Relaxed point defects in O5La2Y2Se (P-3m1)

Each is one defect in a periodic cell, named by the atoms that it adds and removes. Nearby atoms may have rearranged, and its site needn't be the most stable one. Unless it was free, the lattice is the bulk crystal's, which may come from another functional.

One O vacancy (La14O34Se7Y14, charge +2), loosely relaxed in r2SCAN:
69
Lattice="-7.7689 -6.7281 0 -9.7111 3.364 0 0 0 -12.9575" pbc="T T T"
O -13.643 -3.307 -12.906
O -7.792 -0.066 -12.907
O -11.654 0.003 -12.948
O -3.814 0.015 -12.906
La -7.768 -4.482 -11.677
La -11.61 -4.503 -11.414
La -13.613 -1.151 -11.41
La -9.679 -1.114 -11.411
La -5.865 -1.147 -11.412
La -1.965 -1.094 -11.412
La -7.775 2.292 -11.416
O -5.827 1.125 -10.777
O -11.613 -2.254 -10.737
O -3.918 -2.27 -10.735
O -9.719 1.166 -10.735
O -9.553 -5.522 -10.543
O -7.775 -2.418 -10.544
O -15.689 -2.147 -10.541
O -11.697 -4.507 -9.002
O -13.523 -1.175 -8.989
O -2.03 -1.154 -8.991
O -5.831 -1.067 -8.999
O -9.695 -1.027 -8.991
O -7.721 2.221 -9
Y -3.916 -2.295 -8.461
Y -11.589 -2.235 -8.462
Y -5.823 1.122 -8.473
Y -9.748 1.177 -8.462
Y -9.943 -5.739 -8.352
Y -7.771 -1.988 -8.352
Y -15.311 -2.37 -8.349
Se -7.772 -6.647 -6.611
Se -9.639 -3.394 -6.611
Se -5.891 -3.4 -6.612
Se -13.513 -3.397 -6.461
Se -11.653 0.001 -6.489
Se -3.953 -0.048 -6.457
Se -7.78 0.083 -6.461
Y -11.652 -4.497 -4.494
Y -7.767 -4.48 -4.528
Y -13.571 -1.123 -4.53
Y -9.72 -1.096 -4.528
Y -5.832 -1.112 -4.494
Y -1.957 -1.136 -4.53
Y -7.758 2.252 -4.495
O -9.707 -5.608 -4.008
O -11.624 -2.26 -3.991
O -3.912 -2.259 -3.99
O -15.535 -2.237 -4.008
O -7.771 -2.237 -4.008
O -9.711 1.158 -3.99
O -5.827 1.124 -3.947
O -7.768 -4.482 -2.254
O -13.573 -1.126 -2.261
O -9.716 -1.097 -2.26
O -1.958 -1.135 -2.261
O -11.665 -4.483 -2.219
O -5.819 -1.11 -2.219
O -7.764 2.236 -2.221
La -9.716 -5.617 -1.584
La -15.522 -2.239 -1.582
La -7.775 -2.228 -1.582
La -3.879 -2.257 -1.54
La -11.639 -2.231 -1.541
La -9.724 1.129 -1.538
La -5.826 1.124 -1.509
O -7.782 -6.681 -0.006
O -9.665 -3.372 -0.003
O -5.858 -3.394 -0.003

One O vacancy (La14O34Se7Y14, charge +1, atomic moments summing to 0.5 μB), relaxed in r2SCAN:
69
Lattice="-7.7689 -6.7281 0 -9.7111 3.364 0 0 0 -12.9575" pbc="T T T"
O -7.773 -6.684 -12.953
O -9.673 -3.377 -12.953
O -5.858 -3.387 -12.954
O -13.624 -3.328 -12.929
O -7.784 -0.039 -12.932
O -3.841 0.01 -12.93
La -7.77 -4.484 -11.54
La -11.634 -4.493 -11.422
La -13.601 -1.139 -11.42
La -9.692 -1.113 -11.42
La -5.846 -1.132 -11.42
La -1.959 -1.107 -11.421
La -7.772 2.27 -11.421
O -5.828 1.124 -10.76
O -3.904 -2.259 -10.735
O -11.627 -2.248 -10.736
O -9.716 1.149 -10.736
O -9.645 -5.571 -10.636
O -7.771 -2.316 -10.635
O -15.6 -2.198 -10.634
O -11.684 -4.499 -9.002
O -13.55 -1.148 -8.995
O -9.708 -1.065 -8.996
O -5.825 -1.084 -9.001
O -1.991 -1.144 -8.996
O -7.741 2.228 -9
Y -3.901 -2.271 -8.454
Y -11.62 -2.241 -8.455
Y -5.828 1.123 -8.461
Y -9.73 1.152 -8.455
Y -9.857 -5.69 -8.397
Y -15.392 -2.325 -8.394
Y -7.77 -2.072 -8.396
Se -7.77 -6.683 -6.544
Se -13.553 -3.381 -6.467
Se -9.671 -3.382 -6.547
Se -5.867 -3.383 -6.548
Se -11.653 0.001 -6.483
Se -7.773 0.045 -6.467
Se -3.918 -0.025 -6.467
Y -11.649 -4.488 -4.504
Y -7.768 -4.482 -4.528
Y -13.587 -1.119 -4.525
Y -9.713 -1.112 -4.523
Y -5.831 -1.117 -4.504
Y -1.944 -1.125 -4.523
Y -7.764 2.251 -4.504
O -9.712 -5.606 -3.985
O -15.535 -2.24 -3.987
O -11.641 -2.249 -3.975
O -7.768 -2.239 -3.986
O -3.897 -2.247 -3.976
O -9.709 1.136 -3.975
O -5.826 1.124 -3.952
O -7.769 -4.483 -2.255
O -11.659 -4.481 -2.221
O -13.586 -1.118 -2.247
O -9.716 -1.112 -2.246
O -5.821 -1.115 -2.221
O -1.945 -1.127 -2.246
O -7.768 2.24 -2.222
La -9.708 -5.61 -1.56
La -15.532 -2.234 -1.561
La -7.773 -2.239 -1.56
La -11.651 -2.231 -1.541
La -3.875 -2.245 -1.541
La -9.717 1.12 -1.54
La -5.826 1.124 -1.527
O -11.654 0.003 -0.006

One Se vacancy (La14O35Se6Y14, charge +2), loosely relaxed in r2SCAN:
69
Lattice="-7.7689 -6.7281 0 -9.7111 3.364 0 0 0 -12.9575" pbc="T T T"
O -5.799 -3.347 -12.952
O -3.914 0.015 -12.952
O -7.769 -0.03 -12.95
La -11.706 -4.469 -11.457
La -9.702 -1.172 -11.456
La -13.558 -1.088 -11.459
La -7.76 -4.497 -11.441
La -5.828 -1.123 -11.394
La -1.94 -1.108 -11.441
La -7.782 2.241 -11.443
O -9.742 -5.58 -10.767
O -15.5 -2.23 -10.768
O -9.719 1.084 -10.767
O -7.752 -2.295 -10.692
O -11.654 -2.242 -10.725
O -3.85 -2.203 -10.693
O -5.879 1.131 -10.692
O -11.691 -4.476 -9.005
O -9.7 -1.159 -9.006
O -13.572 -1.092 -9.007
O -5.828 -1.121 -8.957
O -7.764 -4.603 -8.94
O -1.843 -1.058 -8.941
O -7.875 2.295 -8.94
Y -9.795 -5.557 -8.544
Y -15.453 -2.199 -8.546
Y -11.656 -2.243 -8.463
Y -9.715 1.023 -8.545
Y -7.758 -2.269 -8.435
Y -3.868 -2.218 -8.436
Y -5.859 1.125 -8.435
Se -13.663 -3.365 -6.486
Se -9.678 -3.419 -6.484
Se -5.861 -3.423 -6.48
Se -3.819 -0.001 -6.482
Se -11.618 0.058 -6.486
Se -7.806 0.058 -6.481
Y -11.624 -4.487 -4.528
Y -13.612 -1.146 -4.53
Y -9.722 -1.09 -4.528
Y -5.826 -1.118 -4.504
Y -7.767 -4.388 -4.419
Y -2.028 -1.165 -4.42
Y -7.684 2.195 -4.421
O -9.607 -5.659 -4.025
O -15.637 -2.305 -4.024
O -3.91 -2.272 -3.96
O -11.652 -2.241 -4.008
O -7.782 -2.205 -3.959
O -5.79 1.114 -3.96
O -9.717 1.243 -4.025
O -11.602 -4.495 -2.271
O -13.631 -1.161 -2.273
O -9.73 -1.069 -2.273
O -7.763 -4.444 -2.196
O -5.826 -1.121 -2.242
O -1.979 -1.133 -2.197
O -7.739 2.219 -2.199
La -11.652 -2.242 -1.572
La -9.698 -5.604 -1.523
La -15.542 -2.254 -1.523
La -3.922 -2.276 -1.509
La -7.779 -2.189 -1.508
La -9.717 1.133 -1.524
La -5.777 1.106 -1.51
O -13.569 -3.381 -0.014
O -9.711 -3.331 -0.015
O -11.681 -0.012 -0.013
O -0.001 -0.001 -0.004

One Se vacancy (La14O35Se6Y14, charge +1, atomic moments summing to 0.4 μB), relaxed in r2SCAN:
69
Lattice="-7.7689 -6.7281 0 -9.7111 3.364 0 0 0 -12.9575" pbc="T T T"
La -11.677 -4.478 -11.435
La -7.767 -4.493 -11.426
La -13.581 -1.105 -11.435
La -9.708 -1.143 -11.435
La -5.828 -1.121 -11.41
La -1.94 -1.115 -11.425
La -7.778 2.244 -11.425
O -9.725 -5.596 -10.742
O -7.762 -2.269 -10.706
O -15.523 -2.237 -10.742
O -11.654 -2.242 -10.721
O -3.867 -2.223 -10.707
O -9.714 1.106 -10.741
O -5.853 1.129 -10.706
O -11.665 -4.485 -8.995
O -7.768 -4.545 -8.964
O -13.592 -1.111 -8.996
O -9.705 -1.13 -8.997
O -5.829 -1.121 -8.977
O -1.891 -1.089 -8.962
O -7.823 2.271 -8.961
Y -9.745 -5.587 -8.483
Y -15.507 -2.224 -8.483
Y -11.655 -2.242 -8.452
Y -9.713 1.084 -8.483
Y -7.766 -2.253 -8.44
Y -3.88 -2.234 -8.439
Y -5.839 1.123 -8.438
Se -13.637 -3.361 -6.484
Se -9.699 -3.394 -6.485
Se -5.843 -3.399 -6.481
Se -11.638 0.035 -6.484
Se -7.782 0.031 -6.48
Se -3.844 -0.002 -6.481
Y -11.642 -4.485 -4.527
Y -7.768 -4.447 -4.482
Y -13.601 -1.129 -4.526
Y -9.715 -1.11 -4.525
Y -5.826 -1.121 -4.514
Y -1.974 -1.139 -4.482
Y -7.736 2.225 -4.482
O -9.658 -5.634 -4.003
O -15.59 -2.273 -4.003
O -3.889 -2.251 -3.97
O -11.652 -2.242 -3.988
O -7.776 -2.233 -3.968
O -5.816 1.122 -3.971
O -9.714 1.182 -4.001
O -11.628 -4.491 -2.259
O -13.615 -1.14 -2.259
O -9.719 -1.094 -2.259
O -7.766 -4.469 -2.224
O -5.827 -1.121 -2.245
O -1.958 -1.125 -2.223
O -7.756 2.233 -2.224
La -11.653 -2.242 -1.555
La -9.702 -5.606 -1.539
La -3.9 -2.257 -1.531
La -15.541 -2.248 -1.539
La -7.773 -2.219 -1.531
La -9.714 1.131 -1.539
La -5.804 1.116 -1.531
O -13.579 -3.374 -0.008
O -5.811 -3.355 0
O -9.711 -3.343 -0.009
O -11.671 -0.008 -0.008
O -7.77 -0.019 0
O -3.902 0.011 0
O 0 0 -0.003

One La vacancy (La13O35Se7Y14, charge -3), loosely relaxed in r2SCAN:
69
Lattice="-7.7689 -6.7281 0 -9.7111 3.364 0 0 0 -12.9575" pbc="T T T"
La -11.605 -4.475 -11.414
La -9.703 -1.206 -11.419
La -5.84 -1.171 -11.416
La -13.675 -1.092 -11.417
La -1.875 -1.071 -11.417
La -7.8 2.283 -11.413
O -5.826 1.12 -10.751
O -9.848 -5.677 -10.696
O -15.412 -2.325 -10.7
O -11.711 -2.22 -10.71
O -3.835 -2.206 -10.711
O -7.762 -2.09 -10.697
O -9.701 1.06 -10.71
O -11.68 -4.444 -8.968
O -9.762 -1.166 -8.961
O -13.609 -1.054 -8.96
O -5.778 -1.119 -8.969
O -1.878 -1.144 -8.96
O -7.79 2.196 -8.969
O -7.77 -4.485 -8.816
Y -9.657 -5.576 -8.512
Y -7.769 -2.306 -8.513
Y -15.595 -2.215 -8.517
Y -5.826 1.12 -8.476
Y -11.698 -2.23 -8.443
Y -3.853 -2.213 -8.443
Y -9.701 1.077 -8.442
Se -13.621 -3.359 -6.475
Se -9.723 -3.359 -6.452
Se -5.817 -3.352 -6.452
Se -11.654 0 -6.453
Se -7.753 -0.028 -6.475
Se -3.869 0.02 -6.474
Se -9.706 3.355 -6.45
Y -11.643 -4.483 -4.504
Y -7.766 -4.483 -4.484
Y -13.616 -1.118 -4.498
Y -9.7 -1.141 -4.497
Y -5.827 -1.127 -4.502
Y -1.927 -1.101 -4.498
Y -7.772 2.25 -4.503
O -11.667 -2.244 -3.979
O -3.878 -2.231 -3.979
O -9.702 1.11 -3.981
O -5.825 1.123 -3.981
O -9.695 -5.582 -3.941
O -7.754 -2.267 -3.941
O -15.564 -2.243 -3.94
O -11.654 -4.51 -2.261
O -9.681 -1.155 -2.27
O -13.638 -1.13 -2.269
O -5.849 -1.105 -2.26
O -1.928 -1.079 -2.269
O -7.745 2.253 -2.259
O -7.766 -4.486 -2.191
La -11.654 -2.238 -1.525
La -3.878 -2.239 -1.527
La -9.714 1.112 -1.529
La -5.823 1.122 -1.528
La -9.698 -5.589 -1.447
La -7.761 -2.261 -1.446
La -15.554 -2.242 -1.445
O -13.648 -3.363 -0.07
O -9.959 -3.237 -0.137
O -5.592 -3.206 -0.137
O -11.656 0 -0.087
O -7.747 -0.045 -0.063
O -3.854 0.044 -0.069
O -9.698 3.079 -0.137

One Y vacancy (La14O35Se7Y13, charge -3), loosely relaxed in r2SCAN:
69
Lattice="-7.7689 -6.7281 0 -9.7111 3.364 0 0 0 -12.9575" pbc="T T T"
O -11.651 -0.002 -12.911
O -9.696 3.164 -12.854
O -9.888 -3.277 -12.847
O -5.664 -3.251 -12.848
La -7.77 -4.484 -11.582
La -11.633 -4.473 -11.451
La -7.79 2.252 -11.451
La -9.729 -1.158 -11.424
La -13.62 -1.088 -11.427
La -5.824 -1.149 -11.447
La -1.9 -1.12 -11.425
O -9.676 -5.587 -10.771
O -7.767 -2.283 -10.769
O -15.574 -2.225 -10.772
O -5.826 1.12 -10.778
O -11.687 -2.24 -10.708
O -3.862 -2.217 -10.709
O -9.695 1.091 -10.707
O -11.645 -4.51 -9.042
O -7.768 -4.486 -9.05
O -13.617 -1.118 -9.019
O -9.705 -1.145 -9.016
O -5.848 -1.119 -9.041
O -1.924 -1.104 -9.016
O -7.754 2.261 -9.042
Y -5.83 1.118 -8.503
Y -9.673 -5.593 -8.449
Y -11.643 -2.266 -8.442
Y -7.777 -2.285 -8.447
Y -15.57 -2.218 -8.449
Y -3.907 -2.247 -8.443
Y -9.701 1.138 -8.44
Se -13.599 -3.383 -6.549
Se -9.722 -3.367 -6.503
Se -5.819 -3.354 -6.506
Se -11.656 -0.006 -6.522
Se -7.751 -0.003 -6.55
Se -3.897 0.012 -6.55
Se -9.704 3.36 -6.502
Y -11.659 -4.474 -4.535
Y -13.612 -1.127 -4.531
Y -9.696 -1.135 -4.532
Y -5.812 -1.122 -4.535
Y -1.936 -1.108 -4.534
Y -7.771 2.225 -4.536
O -11.678 -2.219 -3.981
O -3.853 -2.236 -3.98
O -9.719 1.087 -3.981
O -5.822 1.119 -3.987
O -10.067 -5.796 -3.877
O -15.199 -2.462 -3.876
O -7.751 -1.845 -3.877
O -11.705 -4.422 -2.207
O -9.774 -1.153 -2.203
O -1.883 -1.166 -2.202
O -13.59 -1.053 -2.199
O -5.744 -1.108 -2.207
O -7.792 2.159 -2.208
La -9.764 -5.625 -1.618
O -7.768 -4.487 -1.556
La -15.496 -2.287 -1.618
La -7.754 -2.19 -1.62
La -5.821 1.119 -1.551
La -11.691 -2.224 -1.523
La -3.847 -2.221 -1.521
La -9.704 1.075 -1.52
O -13.646 -3.35 -0.033
O -7.753 -0.057 -0.035
O -3.843 0.038 -0.037

One interstitial O atom (La14O36Se7Y14, charge -2), loosely relaxed in r2SCAN:
71
Lattice="-7.7689 -6.7281 0 -9.7111 3.364 0 0 0 -12.9575" pbc="T T T"
O -13.597 -3.357 -12.945
La -7.868 -4.454 -11.464
La -5.806 -1.216 -11.463
La -9.646 -1.054 -11.462
La -1.946 -1.121 -11.46
La -11.757 -4.432 -11.332
La -13.593 -1.234 -11.332
La -7.677 2.309 -11.332
O -9.744 -5.622 -10.785
O -3.858 -2.26 -10.784
O -15.682 -2.154 -10.825
O -11.514 -2.164 -10.825
O -5.834 0.959 -10.832
O -9.711 1.157 -10.785
O -7.772 -2.24 -10.749
O -13.599 -3.363 -9.734
O -11.484 -4.587 -8.957
O -7.775 -4.47 -9.018
O -9.703 -1.124 -9.017
O -5.837 -1.126 -9.019
O -1.944 -1.119 -9.014
O -13.6 -0.919 -8.954
O -7.948 2.144 -8.957
Y -15.394 -2.319 -8.55
Y -11.797 -2.333 -8.553
Y -5.839 1.291 -8.554
Y -9.627 -5.627 -8.456
Y -7.773 -2.24 -8.47
Y -3.912 -2.155 -8.456
Y -9.778 1.056 -8.454
Se -9.725 -3.353 -6.478
Se -5.835 -3.374 -6.48
Se -11.678 -0.015 -6.468
Se -7.754 0.007 -6.48
Se -3.896 0.031 -6.468
Se -9.69 3.357 -6.468
Se -13.596 -3.366 -6.431
Y -11.65 -4.482 -4.499
Y -7.772 -4.486 -4.527
Y -13.599 -1.115 -4.501
Y -9.712 -1.115 -4.528
Y -5.824 -1.119 -4.526
Y -1.944 -1.118 -4.524
Y -7.773 2.241 -4.501
O -9.722 -5.603 -3.966
O -15.537 -2.243 -3.956
O -11.657 -2.243 -3.957
O -7.771 -2.242 -3.981
O -3.884 -2.25 -3.966
O -9.707 1.13 -3.967
O -5.831 1.125 -3.953
O -7.779 -4.492 -2.264
O -9.718 -1.111 -2.266
O -5.819 -1.121 -2.264
O -1.945 -1.12 -2.266
O -11.67 -4.478 -2.227
O -13.597 -1.135 -2.231
O -7.757 2.253 -2.228
La -7.77 -2.241 -1.556
La -9.722 -5.609 -1.528
La -15.558 -2.226 -1.519
La -11.637 -2.232 -1.519
La -3.878 -2.247 -1.528
La -9.711 1.132 -1.53
La -5.829 1.101 -1.516
O -7.823 -6.699 -0.087
O -5.867 -3.354 -0.093
O -9.691 -3.336 -0.092
O -3.884 -0.061 -0.088
O -11.605 0.03 -0.088
O -7.765 -0.037 -0.097

One interstitial Se atom (La14O35Se8Y14, charge -2), loosely relaxed in r2SCAN:
71
Lattice="-7.7689 -6.7281 0 -9.7111 3.364 0 0 0 -12.9575" pbc="T T T"
La -11.734 -4.439 -11.482
La -9.711 -1.21 -11.482
La -13.521 -1.078 -11.48
La -5.829 -1.121 -11.466
La -7.759 -4.46 -11.371
La -1.975 -1.113 -11.369
La -7.755 2.22 -11.369
O -9.897 -5.485 -10.904
O -15.345 -2.141 -10.905
O -9.722 0.904 -10.906
O -3.944 -2.261 -10.765
O -7.755 -2.183 -10.765
O -5.782 1.078 -10.766
O -11.653 -2.241 -10.719
Se -9.71 3.363 -9.726
O -11.648 -4.449 -8.977
O -13.571 -1.146 -8.975
O -9.745 -1.126 -8.978
O -5.828 -1.123 -8.987
O -7.804 -4.175 -8.928
O -2.219 -1.263 -8.928
O -7.491 2.102 -8.926
Y -9.736 -5.555 -8.422
Y -15.478 -2.256 -8.418
Y -3.982 -2.311 -8.431
Y -11.654 -2.243 -8.44
Y -7.785 -2.127 -8.43
Y -9.746 1.076 -8.415
Y -5.719 1.072 -8.432
Se -7.769 -6.727 -6.39
Se -13.58 -3.359 -6.432
Se -5.849 -3.382 -6.43
Se -9.727 -3.349 -6.43
Se -11.656 -0.013 -6.437
Se -7.774 0.025 -6.428
Se -3.863 -0.005 -6.424
Y -11.648 -4.49 -4.48
Y -7.776 -4.494 -4.48
Y -13.604 -1.121 -4.482
Y -9.708 -1.111 -4.479
Y -5.826 -1.119 -4.502
Y -1.929 -1.119 -4.48
Y -7.775 2.256 -4.479
O -7.773 -2.241 -3.955
O -3.883 -2.248 -3.958
O -5.827 1.127 -3.954
O -9.715 -5.606 -3.93
O -15.538 -2.239 -3.93
O -11.655 -2.24 -3.941
O -9.71 1.119 -3.929
O -5.828 -1.12 -2.269
O -11.647 -4.493 -2.227
O -7.771 -4.487 -2.23
O -13.61 -1.125 -2.227
O -9.708 -1.109 -2.225
O -1.94 -1.121 -2.231
O -7.772 2.246 -2.228
La -9.7 -5.612 -1.483
La -15.551 -2.248 -1.482
La -11.653 -2.241 -1.545
La -7.76 -2.243 -1.527
La -3.888 -2.233 -1.532
La -9.713 1.136 -1.482
La -5.832 1.115 -1.529
O -13.568 -3.389 -0.089
O -9.707 -3.328 -0.087
O -5.846 -3.302 -0.08
O -3.922 -0.051 -0.076
O -11.693 -0.016 -0.091
O -7.706 -0.01 -0.077
O -0.006 0.002 -0.137

One interstitial Se atom (La14O35Se8Y14, charge -1, atomic moments summing to 0.9 μB), loosely relaxed in r2SCAN:
71
Lattice="-7.7689 -6.7281 0 -9.7111 3.364 0 0 0 -12.9575" pbc="T T T"
La -11.739 -4.439 -11.48
La -9.731 -1.215 -11.484
La -5.817 -1.139 -11.46
La -1.988 -1.141 -11.493
La -7.81 -4.452 -11.386
La -13.605 -1.112 -11.444
La -7.758 2.181 -11.401
O -9.718 0.905 -10.957
O -9.909 -5.496 -10.869
O -7.755 -2.189 -10.766
O -5.793 1.071 -10.763
O -3.899 -2.263 -10.749
O -15.462 -2.192 -10.715
O -11.689 -2.227 -10.723
Se -9.766 3.312 -9.729
O -11.66 -4.426 -8.982
O -2.063 -1.199 -9.002
O -13.586 -1.12 -8.959
O -9.725 -1.134 -8.988
O -5.791 -1.128 -8.994
O -7.828 -4.2 -8.933
O -7.511 2.126 -8.93
Y -9.739 -5.476 -8.415
Y -3.914 -2.269 -8.446
Y -15.476 -2.241 -8.362
Y -11.663 -2.225 -8.441
Y -7.756 -2.142 -8.437
Y -9.667 1.031 -8.393
Y -5.725 1.083 -8.436
Se -11.639 0.006 -6.461
Se -3.846 0.002 -6.454
Se -17.475 -3.362 -6.395
Se -13.573 -3.355 -6.432
Se -5.825 -3.354 -6.449
Se -9.724 -3.325 -6.431
Se -7.749 0.018 -6.432
Y -11.647 -4.48 -4.48
Y -7.771 -4.483 -4.493
Y -13.602 -1.119 -4.494
Y -9.705 -1.111 -4.477
Y -5.815 -1.122 -4.501
Y -1.923 -1.115 -4.485
Y -7.768 2.256 -4.487
O -7.77 -2.23 -3.953
O -3.87 -2.245 -3.968
O -5.815 1.118 -3.958
O -9.719 -5.599 -3.939
O -15.54 -2.236 -3.946
O -11.652 -2.229 -3.941
O -9.705 1.116 -3.933
O -5.823 -1.133 -2.259
O -11.661 -4.479 -2.212
O -7.777 -4.476 -2.24
O -13.614 -1.136 -2.24
O -9.713 -1.113 -2.208
O -1.935 -1.124 -2.227
O -7.767 2.24 -2.235
La -9.705 -5.603 -1.513
La -15.562 -2.251 -1.507
La -3.883 -2.254 -1.547
La -11.663 -2.23 -1.54
La -7.761 -2.24 -1.528
La -9.702 1.136 -1.498
La -5.835 1.1 -1.535
O -7.788 -6.72 -0.124
O -9.708 -3.345 -0.058
O -3.899 -0.071 -0.06
O -11.745 -0.015 -0.069
O -7.68 -0.006 -0.079
O -13.646 -3.368 -0.019
O -5.846 -3.367 -0.026

One interstitial La atom (La15O35Se7Y14, charge +3), loosely relaxed in r2SCAN:
71
Lattice="-7.7689 -6.7281 0 -9.7111 3.364 0 0 0 -12.9575" pbc="T T T"
O -13.597 -3.355 -12.884
La -11.529 -4.563 -11.658
La -13.597 -0.97 -11.655
La -7.907 2.176 -11.66
La -7.726 -4.489 -11.475
La -9.743 -1.156 -11.473
La -5.852 -1.08 -11.474
La -1.948 -1.119 -11.478
O -9.687 -5.61 -10.783
O -7.774 -2.241 -10.777
O -3.896 -2.214 -10.783
O -9.734 1.103 -10.784
O -11.657 -2.274 -10.673
O -15.511 -2.223 -10.676
O -5.859 1.138 -10.676
La -13.6 -3.367 -9.548
O -11.687 -4.548 -9.005
O -7.886 -4.439 -9.012
O -5.812 -1.245 -9.012
O -13.538 -1.117 -9.001
O -1.947 -1.12 -9.046
O -9.618 -1.04 -9.012
O -7.811 2.299 -9.012
Y -9.792 -5.626 -8.504
Y -3.831 -2.301 -8.504
Y -7.776 -2.242 -8.489
Y -9.691 1.204 -8.505
Y -15.878 -2.068 -8.261
Y -11.337 -2.032 -8.258
Y -5.802 0.736 -8.256
Se -13.592 -3.364 -6.545
Se -9.684 -3.382 -6.489
Se -5.826 -3.318 -6.485
Se -3.854 -0.054 -6.483
Se -7.813 -0.02 -6.49
Se -0.062 -0.007 -6.48
Se -11.626 0.055 -6.478
Y -11.652 -4.485 -4.533
Y -7.766 -4.474 -4.516
Y -13.599 -1.12 -4.532
Y -9.708 -1.133 -4.513
Y -5.839 -1.118 -4.512
Y -1.944 -1.12 -4.505
Y -7.77 2.243 -4.536
O -9.71 -5.6 -3.993
O -15.536 -2.247 -4.01
O -11.664 -2.246 -4.008
O -7.771 -2.241 -3.979
O -3.892 -2.242 -3.994
O -9.708 1.115 -3.993
O -5.828 1.13 -4.009
O -11.657 -4.485 -2.256
O -13.599 -1.12 -2.258
O -7.773 2.243 -2.259
O -7.761 -4.477 -2.249
O -9.714 -1.134 -2.247
O -5.84 -1.114 -2.247
O -1.943 -1.121 -2.244
La -9.699 -5.601 -1.606
La -15.542 -2.242 -1.599
La -11.655 -2.24 -1.596
La -7.768 -2.241 -1.565
La -3.895 -2.233 -1.607
La -9.715 1.107 -1.603
La -5.831 1.12 -1.599
O -9.741 -3.388 -0.012
O -5.795 -3.372 -0.015
O -11.7 -0.027 -0.012
O -7.78 0.037 -0.014
O -3.89 0.053 -0.013
O -9.668 3.343 -0.012

One interstitial La atom (La15O35Se7Y14, charge +2, atomic moments summing to 0.8 μB), loosely relaxed in r2SCAN:
71
Lattice="-7.7689 -6.7281 0 -9.7111 3.364 0 0 0 -12.9575" pbc="T T T"
O -13.587 -3.364 -12.888
La -11.496 -4.582 -11.641
La -13.588 -0.953 -11.623
La -7.919 2.156 -11.631
La -7.722 -4.479 -11.467
La -9.737 -1.165 -11.455
La -5.856 -1.079 -11.454
La -1.942 -1.12 -11.473
O -9.66 -5.619 -10.783
O -7.772 -2.241 -10.769
O -3.892 -2.185 -10.787
O -9.752 1.082 -10.783
O -11.627 -2.272 -10.71
O -15.539 -2.213 -10.693
O -5.842 1.112 -10.709
La -13.62 -3.357 -9.718
O -11.652 -4.552 -9.028
O -7.872 -4.437 -8.996
O -5.825 -1.223 -9.003
O -13.552 -1.077 -9.007
O -9.636 -1.056 -9.002
O -1.947 -1.119 -9.04
O -7.849 2.287 -9.001
Y -9.783 -5.619 -8.495
Y -3.846 -2.284 -8.498
Y -7.779 -2.23 -8.482
Y -9.702 1.179 -8.496
Y -15.854 -2.085 -8.265
Y -11.41 -2.086 -8.289
Y -5.807 0.823 -8.287
Se -13.603 -3.361 -6.57
Se -9.684 -3.383 -6.474
Se -5.833 -3.322 -6.475
Se -11.634 0.049 -6.468
Se -7.802 -0.022 -6.474
Se -3.857 -0.043 -6.469
Se -0.067 -0.004 -6.468
Y -11.659 -4.479 -4.534
Y -7.765 -4.474 -4.511
Y -13.597 -1.127 -4.535
Y -9.709 -1.13 -4.515
Y -5.837 -1.114 -4.512
Y -1.944 -1.125 -4.509
Y -7.765 2.245 -4.533
O -9.714 -5.599 -3.988
O -15.534 -2.248 -4
O -11.666 -2.247 -3.999
O -7.766 -2.241 -3.967
O -3.894 -2.25 -3.984
O -9.703 1.118 -3.983
O -5.827 1.133 -3.995
O -11.652 -4.487 -2.253
O -13.597 -1.12 -2.252
O -1.945 -1.126 -2.252
O -7.755 -4.479 -2.247
O -9.716 -1.14 -2.248
O -5.834 -1.107 -2.243
O -7.77 2.241 -2.248
La -9.689 -5.612 -1.601
La -15.536 -2.244 -1.589
La -11.658 -2.246 -1.587
La -7.765 -2.24 -1.553
La -3.889 -2.232 -1.592
La -9.722 1.102 -1.59
La -5.825 1.128 -1.581
O -9.734 -3.404 -0.022
O -5.804 -3.368 -0.026
O -11.689 -0.012 -0.033
O -7.788 0.015 -0.032
O -3.867 0.058 -0.021
O -9.675 3.352 -0.026

One interstitial Y atom (La14O35Se7Y15, charge +3), loosely relaxed in r2SCAN:
71
Lattice="-7.7689 -6.7281 0 -9.7111 3.364 0 0 0 -12.9575" pbc="T T T"
O -0.002 -0.001 -12.956
O -13.604 -3.377 -12.908
O -9.696 -3.361 -12.91
O -5.846 -3.399 -12.91
O -11.661 0.015 -12.911
O -7.795 0.032 -12.91
O -3.845 0.007 -12.91
La -7.77 -4.347 -11.618
La -2.069 -1.19 -11.617
La -7.651 2.173 -11.618
La -11.593 -4.501 -11.42
La -13.648 -1.166 -11.421
La -9.732 -1.056 -11.415
La -5.827 -1.121 -11.419
O -3.89 -2.259 -10.725
O -11.657 -2.24 -10.737
O -7.782 -2.232 -10.724
O -5.813 1.127 -10.725
O -9.593 -5.656 -10.644
O -15.645 -2.32 -10.644
O -9.728 1.252 -10.64
Y -0.004 0 -9.519
O -11.742 -4.452 -8.982
O -9.694 -1.212 -8.981
O -13.528 -1.063 -8.982
O -5.829 -1.121 -9.002
O -7.738 -4.575 -8.943
O -1.887 -1.043 -8.949
O -7.865 2.259 -8.945
Y -7.721 -2.324 -8.465
Y -11.656 -2.241 -8.459
Y -3.841 -2.16 -8.466
Y -5.922 1.119 -8.467
Y -10.014 -5.446 -8.207
Y -15.256 -2.059 -8.205
Y -9.694 0.781 -8.205
Se -13.553 -3.392 -6.454
Se -9.711 -3.308 -6.452
Se -7.73 -0.059 -6.45
Se -11.704 -0.022 -6.455
Se -3.955 -0.002 -6.45
Se -0.001 -0.001 -6.53
Se -5.795 -3.303 -6.448
Y -11.642 -4.475 -4.474
Y -7.768 -4.479 -4.501
Y -13.594 -1.135 -4.473
Y -9.726 -1.116 -4.474
Y -5.826 -1.12 -4.469
Y -1.947 -1.12 -4.501
Y -7.767 2.239 -4.5
O -9.698 -5.613 -3.973
O -15.552 -2.251 -3.973
O -3.886 -2.252 -3.954
O -7.777 -2.234 -3.956
O -9.713 1.136 -3.973
O -5.818 1.125 -3.955
O -11.655 -2.242 -3.944
O -11.64 -4.479 -2.21
O -7.77 -4.467 -2.221
O -13.6 -1.138 -2.21
O -9.726 -1.112 -2.211
O -5.826 -1.12 -2.2
O -1.96 -1.129 -2.22
O -7.757 2.235 -2.22
La -9.699 -5.614 -1.561
La -3.896 -2.268 -1.559
La -15.552 -2.247 -1.56
La -7.783 -2.22 -1.563
La -9.711 1.135 -1.561
La -5.804 1.126 -1.561
La -11.655 -2.243 -1.519
